Relaxed structures: F-43m ScNiSb(110) on Pbam PbZrO3(100)

4 cells of ScNiSb(110) on 1 of PbZrO3(100), with [1-10] along [001]; the film is strained by −2.7% and −4.5% in the plane and +2.5% along its normal. The learned potential PET-MAD placed the film on the substrate, for up to three pairs of terminations. DFT then relaxed up to 6 Å on each side of the interface, with the rest of the substrate held and the rest of the film rigid, and the same atoms of each slab alone.

The interface (44 Ni, 84 O, 28 Pb, 44 Sb, 44 Sc and 28 Zr atoms), relaxed in r2SCAN+rVV10:
272
Lattice="8.193 0 0 0 11.8044 0 0 0 60.48" pbc="T T F"
O 0.007 1.377 7.326
O 4.104 1.502 7.381
Zr 2.041 1.475 7.919
Zr 6.163 1.473 7.919
Pb 8.182 10.057 8.004
Pb 4.089 4.586 8.193
O 2.058 3.02 9.031
O 6.141 3.011 9.039
O 6.246 11.742 9.116
O 1.964 11.758 9.131
O 2.587 5.87 9.322
O 5.597 5.867 9.323
O 1.409 8.964 9.305
O 6.775 8.955 9.306
Pb 8.192 7.52 10.405
Pb 4.096 7.162 10.47
O 4.095 3.99 10.669
Zr 1.996 4.463 10.707
Zr 6.194 4.461 10.706
O 8.192 4.584 10.664
Zr 2.071 10.354 10.679
Zr 6.12 10.352 10.681
O 4.096 9.983 10.8
Pb 8.191 1.55 10.948
Pb 4.093 1.709 11.017
O 0 10.818 11.091
O 1.896 2.721 11.936
O 6.296 2.724 11.941
O 2.292 5.879 12.192
O 5.897 5.881 12.19
O 1.703 8.872 12.208
O 6.491 8.872 12.207
O 5.786 11.702 12.249
O 2.407 11.7 12.253
O 0 1.11 13.328
Pb 4.096 10.354 13.34
Pb 0 10.284 13.383
O 4.096 1.858 13.47
Zr 2.051 7.371 13.572
Zr 6.142 7.371 13.572
Zr 2.051 1.469 13.672
Zr 6.142 1.469 13.672
O 4.096 7.76 13.773
Pb 0 4.382 13.861
Pb 4.096 4.452 13.903
O 0 7.013 13.916
O 1.786 3.086 14.91
O 6.407 3.086 14.91
O 2.232 0 15.092
O 5.961 0 15.092
O 2.439 5.902 15.092
O 5.754 5.902 15.092
O 1.786 8.718 15.274
O 6.407 8.718 15.274
O 0 4.792 16.268
Pb 0 7.422 16.323
Pb 4.096 7.352 16.281
O 4.096 4.045 16.41
Zr 2.051 10.335 16.512
Zr 6.142 10.335 16.512
Zr 2.051 4.433 16.612
Zr 6.142 4.433 16.612
O 4.096 9.947 16.714
Pb 0 1.52 16.801
Pb 4.096 1.45 16.844
O 0 10.694 16.856
O 1.786 2.816 17.851
O 6.407 2.816 17.851
O 2.439 0 18.032
O 5.754 0 18.032
O 2.232 5.902 18.032
O 5.961 5.902 18.032
O 1.786 8.989 18.214
O 6.407 8.989 18.214
O 0 1.11 19.208
Pb 4.096 10.354 19.221
Pb 0 10.284 19.264
O 4.096 1.858 19.351
Zr 2.051 7.371 19.452
Zr 6.142 7.371 19.452
Zr 2.051 1.469 19.552
Zr 6.142 1.469 19.552
Pb 0 4.382 19.741
O 4.096 7.76 19.654
Pb 4.096 4.452 19.784
O 0 7.013 19.797
O 1.786 3.086 20.791
O 6.407 3.086 20.791
O 2.232 0 20.972
O 5.961 0 20.972
O 2.439 5.902 20.972
O 5.754 5.902 20.972
O 1.786 8.718 21.154
O 6.407 8.718 21.154
O 0 4.792 22.148
Pb 0 7.422 22.204
Pb 4.096 7.352 22.161
O 4.096 4.045 22.291
Zr 2.051 10.335 22.393
Zr 6.142 10.335 22.393
Zr 2.051 4.433 22.492
Zr 6.142 4.433 22.492
Pb 4.097 1.347 22.638
O 4.096 9.947 22.594
Pb 0.001 1.456 22.752
O 0 10.606 22.754
O 2.381 0.124 23.791
O 5.811 0.123 23.789
O 1.663 2.937 23.86
O 6.53 2.934 23.857
O 2.273 5.947 23.874
O 5.923 5.945 23.878
O 1.926 9.115 24.16
O 6.27 9.116 24.163
Pb 4.099 10.098 25.034
O 0.001 0.98 25.06
Pb 0.003 10.214 25.127
O 4.097 1.836 25.247
Zr 2.094 1.477 25.388
Zr 6.1 1.475 25.388
Zr 2.009 7.344 25.354
Zr 6.189 7.344 25.356
O 0.003 7.358 25.446
O 4.1 7.822 25.356
Pb -0.001 4.276 25.598
Pb 4.101 4.638 25.627
O 1.464 2.908 26.698
O 6.721 2.911 26.693
O 2.587 5.957 26.744
O 5.608 5.959 26.748
O 6.193 0.037 26.95
O 2.018 0.048 26.956
O 6.114 8.841 27.088
O 2.099 8.852 27.081
Pb 8.189 1.692 27.944
Pb 4.096 7.259 27.874
Zr 2.071 10.374 28.198
Zr 6.166 10.367 28.198
O 4.12 10.507 28.879
O 0.024 10.637 28.885
Sc 4.146 10.743 30.878
Sc 0.049 10.76 30.899
Sb 4.179 1.916 31.033
Sb 0.064 7.766 31.02
Sb 0.086 1.933 31.194
Sc 0.082 4.894 31.217
Sc 4.178 4.871 31.238
Sb 4.164 7.764 31.209
Ni 2.1 9.286 31.255
Ni 6.209 9.288 31.253
Ni 2.142 3.399 31.366
Ni 6.218 3.397 31.365
Sc 2.101 7.896 33.34
Sc 6.241 7.896 33.34
Sb 2.122 10.828 33.274
Sb 6.211 10.828 33.275
Ni 0.071 0.47 33.391
Ni 4.168 0.477 33.353
Sc 2.143 1.981 33.367
Sc 6.201 1.981 33.364
Sb 2.126 4.917 33.393
Sb 6.223 4.916 33.392
Ni 0.077 6.367 33.372
Ni 4.174 6.366 33.421
Sb 0.075 7.848 35.545
Sb 4.171 7.85 35.545
Ni 2.122 9.361 35.535
Ni 6.22 9.361 35.535
Sc 0.074 10.831 35.509
Sc 4.17 10.831 35.504
Sb 0.075 1.94 35.552
Sb 4.172 1.939 35.554
Ni 2.124 3.447 35.566
Ni 6.221 3.447 35.566
Sc 0.076 4.927 35.555
Sc 4.173 4.926 35.564
Ni 0.076 0.505 37.736
Ni 4.172 0.505 37.736
Sc 2.123 1.982 37.736
Sc 6.22 1.982 37.736
Sb 2.124 4.897 37.736
Sb 6.22 4.897 37.736
Ni 0.076 6.407 37.736
Ni 4.172 6.407 37.736
Sc 2.123 7.884 37.736
Sc 6.22 7.884 37.736
Sb 2.124 10.8 37.736
Sb 6.22 10.8 37.736
Sb 0.075 1.946 39.933
Sb 4.172 1.946 39.933
Ni 2.124 3.456 39.933
Ni 6.221 3.456 39.933
Sc 0.075 4.933 39.933
Sc 4.171 4.933 39.933
Sb 0.075 7.848 39.933
Sb 4.172 7.848 39.933
Ni 2.124 9.359 39.933
Ni 6.221 9.359 39.933
Sc 0.075 10.835 39.933
Sc 4.171 10.835 39.933
Ni 0.076 0.505 42.13
Ni 4.172 0.505 42.13
Sc 2.123 1.982 42.13
Sc 6.22 1.982 42.13
Sb 2.124 4.897 42.13
Sb 6.22 4.897 42.13
Ni 0.076 6.407 42.13
Ni 4.172 6.407 42.13
Sc 2.123 7.884 42.13
Sc 6.22 7.884 42.13
Sb 2.124 10.8 42.13
Sb 6.22 10.8 42.13
Sb 0.075 1.946 44.327
Sb 4.172 1.946 44.327
Ni 2.124 3.456 44.327
Ni 6.221 3.456 44.327
Sc 0.075 4.933 44.327
Sc 4.171 4.933 44.327
Sb 0.075 7.848 44.327
Sb 4.172 7.848 44.327
Ni 2.124 9.359 44.327
Ni 6.221 9.359 44.327
Sc 0.075 10.835 44.327
Sc 4.171 10.835 44.327
Ni 0.076 0.505 46.525
Ni 4.172 0.505 46.525
Sc 2.123 1.982 46.524
Sc 6.22 1.982 46.524
Sb 2.124 4.897 46.524
Sb 6.22 4.897 46.524
Ni 0.076 6.407 46.525
Ni 4.172 6.407 46.525
Sc 2.123 7.884 46.524
Sc 6.22 7.884 46.524
Sb 2.124 10.8 46.524
Sb 6.22 10.8 46.524
Sb 0.075 1.946 48.704
Sb 4.172 1.946 48.704
Ni 2.124 3.454 48.696
Ni 6.221 3.454 48.696
Sc 0.076 4.933 48.698
Sc 4.173 4.933 48.698
Sb 0.075 7.848 48.704
Sb 4.172 7.848 48.704
Ni 2.124 9.356 48.696
Ni 6.221 9.356 48.696
Sc 0.076 10.835 48.698
Sc 4.173 10.835 48.698
Ni 0.076 0.498 50.865
Ni 4.173 0.498 50.865
Sc 2.126 1.972 50.908
Sc 6.222 1.972 50.908
Sb 2.123 4.906 50.877
Sb 6.22 4.906 50.877
Ni 0.076 6.4 50.865
Ni 4.173 6.4 50.865
Sc 2.126 7.875 50.908
Sc 6.222 7.875 50.908
Sb 2.123 10.808 50.877
Sb 6.22 10.808 50.877
Ni 2.126 3.363 52.908
Ni 6.223 3.363 52.908
Ni 2.126 9.265 52.908
Ni 6.223 9.265 52.908
Sc 0.074 4.894 53.047
Sc 4.171 4.894 53.047
Sc 0.074 10.796 53.047
Sc 4.171 10.796 53.047
Sb 0.076 1.899 53.243
Sb 4.172 1.899 53.243
Sb 0.076 7.801 53.243
Sb 4.172 7.801 53.243

The strained slab of F-43m ScNiSb(110) alone (44 Ni, 44 Sb and 44 Sc atoms), relaxed in r2SCAN+rVV10:
132
Lattice="8.193 0 0 0 11.8044 0 0 0 35.84" pbc="T T F"
Sb 0.092 1.914 6.786
Sb 4.189 1.914 6.786
Sb 0.092 7.816 6.786
Sb 4.189 7.816 6.786
Sc 0.092 4.907 7.003
Sc 4.189 4.907 7.003
Sc 0.093 10.809 7.003
Sc 4.189 10.809 7.003
Ni 2.141 3.416 7.14
Ni 6.237 3.416 7.14
Ni 2.141 9.318 7.14
Ni 6.237 9.318 7.14
Sc 2.141 2.035 9.122
Sc 6.237 2.035 9.122
Sc 2.141 7.938 9.122
Sc 6.237 7.938 9.122
Ni 0.093 0.515 9.158
Ni 4.189 0.515 9.158
Sb 2.141 4.965 9.155
Sb 6.237 4.965 9.155
Ni 0.093 6.417 9.158
Ni 4.189 6.417 9.158
Sb 2.141 10.867 9.155
Sb 6.237 10.867 9.155
Sb 0.093 1.997 11.33
Sb 4.189 1.997 11.33
Ni 2.141 3.505 11.344
Ni 6.237 3.505 11.344
Sc 0.093 4.984 11.338
Sc 4.189 4.984 11.338
Sb 0.093 7.899 11.33
Sb 4.189 7.899 11.33
Ni 2.141 9.407 11.344
Ni 6.237 9.407 11.344
Sc 0.093 10.886 11.338
Sc 4.189 10.886 11.338
Ni 0.093 0.56 13.527
Ni 4.189 0.56 13.527
Sc 2.14 2.037 13.527
Sc 6.237 2.037 13.527
Sb 2.141 4.952 13.527
Sb 6.237 4.952 13.527
Ni 0.093 6.462 13.527
Ni 4.189 6.462 13.527
Sc 2.14 7.939 13.527
Sc 6.237 7.939 13.527
Sb 2.141 10.854 13.527
Sb 6.237 10.854 13.527
Sb 0.093 2.001 15.724
Sb 4.189 2.001 15.724
Ni 2.141 3.511 15.725
Ni 6.238 3.511 15.725
Sc 0.092 4.988 15.724
Sc 4.189 4.988 15.724
Sb 0.093 7.903 15.724
Sb 4.189 7.903 15.724
Ni 2.141 9.413 15.725
Ni 6.238 9.413 15.725
Sc 0.092 10.89 15.724
Sc 4.189 10.89 15.724
Ni 0.093 0.56 17.922
Ni 4.189 0.56 17.922
Sc 2.14 2.037 17.921
Sc 6.237 2.037 17.921
Sb 2.141 4.952 17.922
Sb 6.237 4.952 17.922
Ni 0.093 6.462 17.922
Ni 4.189 6.462 17.922
Sc 2.14 7.939 17.921
Sc 6.237 7.939 17.921
Sb 2.141 10.854 17.922
Sb 6.237 10.854 17.922
Sb 0.093 2.001 20.119
Sb 4.189 2.001 20.119
Ni 2.141 3.511 20.119
Ni 6.238 3.511 20.119
Sc 0.092 4.988 20.119
Sc 4.189 4.988 20.119
Sb 0.093 7.903 20.119
Sb 4.189 7.903 20.119
Ni 2.141 9.413 20.119
Ni 6.238 9.413 20.119
Sc 0.092 10.89 20.119
Sc 4.189 10.89 20.119
Ni 0.093 0.56 22.316
Ni 4.189 0.56 22.316
Sc 2.14 2.037 22.316
Sc 6.237 2.037 22.316
Sb 2.141 4.952 22.316
Sb 6.237 4.952 22.316
Ni 0.093 6.462 22.316
Ni 4.189 6.462 22.316
Sc 2.14 7.939 22.316
Sc 6.237 7.939 22.316
Sb 2.141 10.854 22.316
Sb 6.237 10.854 22.316
Sb 0.093 2.001 24.495
Sb 4.189 2.001 24.495
Ni 2.142 3.509 24.488
Ni 6.238 3.509 24.488
Sc 0.094 4.988 24.49
Sc 4.19 4.988 24.49
Sb 0.093 7.903 24.495
Sb 4.189 7.903 24.495
Ni 2.142 9.411 24.488
Ni 6.238 9.411 24.488
Sc 0.094 10.89 24.49
Sc 4.19 10.89 24.49
Ni 0.094 0.553 26.656
Ni 4.19 0.553 26.656
Sc 2.143 2.027 26.699
Sc 6.24 2.027 26.699
Sb 2.14 4.961 26.668
Sb 6.237 4.961 26.668
Ni 0.094 6.455 26.656
Ni 4.19 6.455 26.656
Sc 2.143 7.93 26.699
Sc 6.24 7.93 26.699
Sb 2.14 10.863 26.668
Sb 6.237 10.863 26.668
Ni 2.143 3.418 28.699
Ni 6.24 3.418 28.699
Ni 2.143 9.32 28.699
Ni 6.24 9.32 28.699
Sc 0.092 4.949 28.839
Sc 4.188 4.949 28.839
Sc 0.092 10.851 28.839
Sc 4.188 10.851 28.839
Sb 0.093 1.954 29.034
Sb 4.19 1.954 29.034
Sb 0.093 7.856 29.034
Sb 4.19 7.856 29.034

The interface (44 Ni, 84 O, 28 Pb, 44 Sb, 44 Sc and 28 Zr atoms), relaxed in r2SCAN+rVV10:
272
Lattice="8.193 0 0 0 11.8044 0 0 0 60.48" pbc="T T F"
O 0.011 1.425 7.33
O 4.096 1.377 7.393
Zr 2.069 1.296 7.945
Zr 6.126 1.264 7.933
Pb 8.155 4.048 8.088
Pb 4.178 4.566 8.148
Pb 8.129 7.485 8.794
O 6.296 2.93 8.911
O 1.898 2.95 8.957
O 2.515 5.718 9.131
O 5.842 5.673 9.11
O 2.061 11.709 9.22
O 6.102 11.785 9.307
O 6.601 8.797 9.414
O 1.728 8.575 9.639
O 0.02 4.567 10.307
Pb 3.655 7.378 10.28
O 4.118 3.993 10.528
Zr 6.157 10.19 10.694
Zr 1.995 10.26 10.714
Zr 2.071 4.438 10.753
Zr 6.132 4.52 10.781
O 4.073 9.98 10.868
Pb 8.167 1.464 11.029
Pb 4.146 1.39 11.07
O 8.188 10.736 11.14
O 6.383 2.796 11.974
O 1.809 2.853 12.026
O 2.296 5.982 12.067
O 2.432 0.032 12.183
O 5.747 0.02 12.2
O 5.976 5.851 12.24
O 6.354 9.026 12.442
O 1.865 9.049 12.476
O 0 1.11 13.367
Pb 0 10.284 13.422
Pb 4.096 10.354 13.38
O 4.096 1.858 13.509
Zr 2.051 7.371 13.611
Zr 6.142 7.371 13.611
Zr 2.051 1.469 13.711
Zr 6.142 1.469 13.711
O 4.096 7.76 13.813
Pb 0 4.382 13.9
Pb 4.096 4.452 13.942
O 0 7.013 13.955
O 1.786 3.086 14.949
O 6.407 3.086 14.949
O 2.232 0 15.131
O 5.961 0 15.131
O 2.439 5.902 15.131
O 5.754 5.902 15.131
O 1.786 8.718 15.313
O 6.407 8.718 15.313
O 0 4.792 16.307
Pb 4.096 7.352 16.32
O 4.096 4.045 16.45
Pb 0 7.422 16.363
Zr 2.051 10.335 16.551
Zr 6.142 10.335 16.551
Zr 2.051 4.433 16.651
Zr 6.142 4.433 16.651
Pb 0 1.52 16.84
O 4.096 9.947 16.753
Pb 4.096 1.45 16.883
O 0 10.694 16.895
O 1.786 2.816 17.89
O 6.407 2.816 17.89
O 2.439 0 18.071
O 5.754 0 18.071
O 2.232 5.902 18.071
O 5.961 5.902 18.071
O 1.786 8.989 18.253
O 6.407 8.989 18.253
O 0 1.11 19.247
Pb 0 10.284 19.303
Pb 4.096 10.354 19.26
O 4.096 1.858 19.39
Zr 2.051 7.371 19.491
Zr 6.142 7.371 19.491
Zr 2.051 1.469 19.591
Zr 6.142 1.469 19.591
O 4.096 7.76 19.693
Pb 0 4.382 19.78
Pb 4.096 4.452 19.823
O 0 7.013 19.836
O 1.786 3.086 20.83
O 6.407 3.086 20.83
O 2.232 0 21.012
O 5.961 0 21.012
O 2.439 5.902 21.012
O 5.754 5.902 21.012
O 1.786 8.718 21.193
O 6.407 8.718 21.193
O 0 4.792 22.188
Pb 0 7.422 22.243
Pb 4.096 7.352 22.2
O 4.096 4.045 22.33
Zr 2.051 10.335 22.432
Zr 6.142 10.335 22.432
Zr 2.051 4.433 22.532
Zr 6.142 4.433 22.532
O 4.096 9.947 22.633
Pb 4.165 1.437 22.831
Pb 0.037 1.525 22.796
O 8.191 10.61 22.8
O 6.385 2.787 23.74
O 2.17 5.99 23.848
O 2.441 0.03 23.93
O 1.7 2.928 23.909
O 5.897 5.819 24.05
O 5.784 11.8 23.961
O 6.279 9.029 24.15
O 1.876 9.092 24.201
Pb 4.07 10.333 25.049
O 0.027 1.054 25.114
Pb 8.192 10.235 25.144
O 4.144 1.795 25.308
Zr 2.063 7.336 25.286
Zr 6.12 7.367 25.351
Zr 6.221 1.44 25.537
O 4.056 7.744 25.535
Zr 2.099 1.497 25.582
O 8.165 7.45 25.582
Pb 0.314 4.25 25.816
Pb 4.681 4.343 25.896
O 6.469 3.158 26.526
O 1.67 2.928 26.818
O 6.078 0 27.029
O 2.053 6.131 26.962
O 5.833 6.078 26.962
O 2.156 11.734 26.975
O 6.159 8.828 27.156
O 1.876 8.821 27.254
Pb 0.159 7.193 27.9
Pb 4.037 7.229 27.915
Zr 2.017 10.407 28.32
Zr 6.109 10.364 28.277
O 4.062 10.013 28.937
O 8.139 10.087 28.96
Sc 4.061 9.817 30.949
Sb 4.06 1.002 31.041
Sc 8.156 9.833 30.952
Sb 8.16 1.006 31.067
Sc 4.063 3.876 31.219
Sc 8.164 3.876 31.199
Sb 4.068 6.844 31.201
Sb 8.162 6.857 31.2
Ni 2.015 11.286 31.265
Ni 6.107 11.293 31.278
Ni 2.015 5.373 31.391
Ni 6.117 5.37 31.387
Sc 2.017 0.871 33.327
Sc 6.11 0.87 33.327
Sb 2.014 9.744 33.306
Sb 6.112 9.742 33.307
Ni 4.063 2.395 33.378
Ni 8.161 2.395 33.382
Sb 2.012 3.844 33.392
Sb 6.115 3.844 33.389
Sc 2.015 6.784 33.409
Sc 6.114 6.783 33.407
Ni 4.064 8.296 33.416
Ni 8.161 8.294 33.419
Sb 4.063 0.917 35.546
Sb 8.16 0.917 35.545
Sc 4.063 9.742 35.532
Sc 8.16 9.743 35.534
Ni 2.015 11.214 35.547
Ni 6.111 11.214 35.547
Sc 4.064 3.83 35.562
Sc 8.16 3.83 35.565
Ni 2.015 5.309 35.582
Ni 6.112 5.309 35.581
Sb 4.064 6.82 35.578
Sb 8.16 6.821 35.579
Sc 2.015 0.878 37.75
Sc 6.112 0.878 37.75
Ni 4.064 2.355 37.75
Ni 8.161 2.355 37.75
Sb 2.015 3.865 37.75
Sb 6.112 3.865 37.75
Sc 2.015 6.78 37.75
Sc 6.112 6.78 37.75
Ni 4.064 8.257 37.75
Ni 8.161 8.257 37.75
Sb 2.015 9.767 37.75
Sb 6.112 9.767 37.75
Sb 4.064 0.914 39.947
Sb 8.16 0.914 39.947
Sc 4.063 3.829 39.947
Sc 8.16 3.829 39.947
Ni 2.016 5.306 39.947
Ni 6.112 5.306 39.947
Sb 4.064 6.816 39.947
Sb 8.16 6.816 39.947
Sc 4.063 9.732 39.947
Sc 8.16 9.732 39.947
Ni 2.016 11.208 39.947
Ni 6.112 11.208 39.947
Sc 2.015 0.878 42.144
Sc 6.112 0.878 42.144
Ni 4.064 2.355 42.144
Ni 8.161 2.355 42.144
Sb 2.015 3.865 42.144
Sb 6.112 3.865 42.144
Sc 2.015 6.78 42.144
Sc 6.112 6.78 42.144
Ni 4.064 8.257 42.144
Ni 8.161 8.257 42.144
Sb 2.015 9.767 42.144
Sb 6.112 9.767 42.144
Sb 4.064 0.914 44.341
Sb 8.16 0.914 44.341
Sc 4.063 3.829 44.341
Sc 8.16 3.829 44.341
Ni 2.016 5.306 44.341
Ni 6.112 5.306 44.341
Sb 4.064 6.816 44.341
Sb 8.16 6.816 44.341
Sc 4.063 9.732 44.341
Sc 8.16 9.732 44.341
Ni 2.016 11.208 44.341
Ni 6.112 11.208 44.341
Sc 2.015 0.878 46.538
Sc 6.112 0.878 46.538
Ni 4.064 2.355 46.538
Ni 8.161 2.355 46.538
Sb 2.015 3.865 46.538
Sb 6.112 3.865 46.538
Sc 2.015 6.78 46.538
Sc 6.112 6.78 46.538
Ni 4.064 8.257 46.538
Ni 8.161 8.257 46.538
Sb 2.015 9.767 46.538
Sb 6.112 9.767 46.538
Sb 4.064 0.914 48.718
Sb 8.16 0.914 48.718
Sc 4.065 3.829 48.712
Sc 8.161 3.829 48.712
Ni 2.016 5.308 48.71
Ni 6.113 5.308 48.71
Sb 4.064 6.816 48.718
Sb 8.16 6.816 48.718
Sc 4.065 9.731 48.712
Sc 8.161 9.731 48.712
Ni 2.016 11.21 48.71
Ni 6.113 11.21 48.71
Sc 2.018 0.888 50.921
Sc 6.114 0.888 50.921
Ni 4.065 2.362 50.878
Ni 8.161 2.362 50.878
Sb 2.015 3.856 50.891
Sb 6.111 3.856 50.891
Sc 2.018 6.79 50.921
Sc 6.114 6.79 50.921
Ni 4.065 8.264 50.878
Ni 8.161 8.264 50.878
Sb 2.015 9.758 50.891
Sb 6.111 9.758 50.891
Ni 2.018 5.399 52.922
Ni 6.115 5.399 52.922
Ni 2.018 11.302 52.922
Ni 6.115 11.302 52.922
Sc 4.063 3.868 53.061
Sc 8.159 3.868 53.061
Sc 4.063 9.77 53.061
Sc 8.159 9.77 53.061
Sb 4.064 0.962 53.257
Sb 8.161 0.962 53.257
Sb 4.064 6.864 53.257
Sb 8.161 6.864 53.257
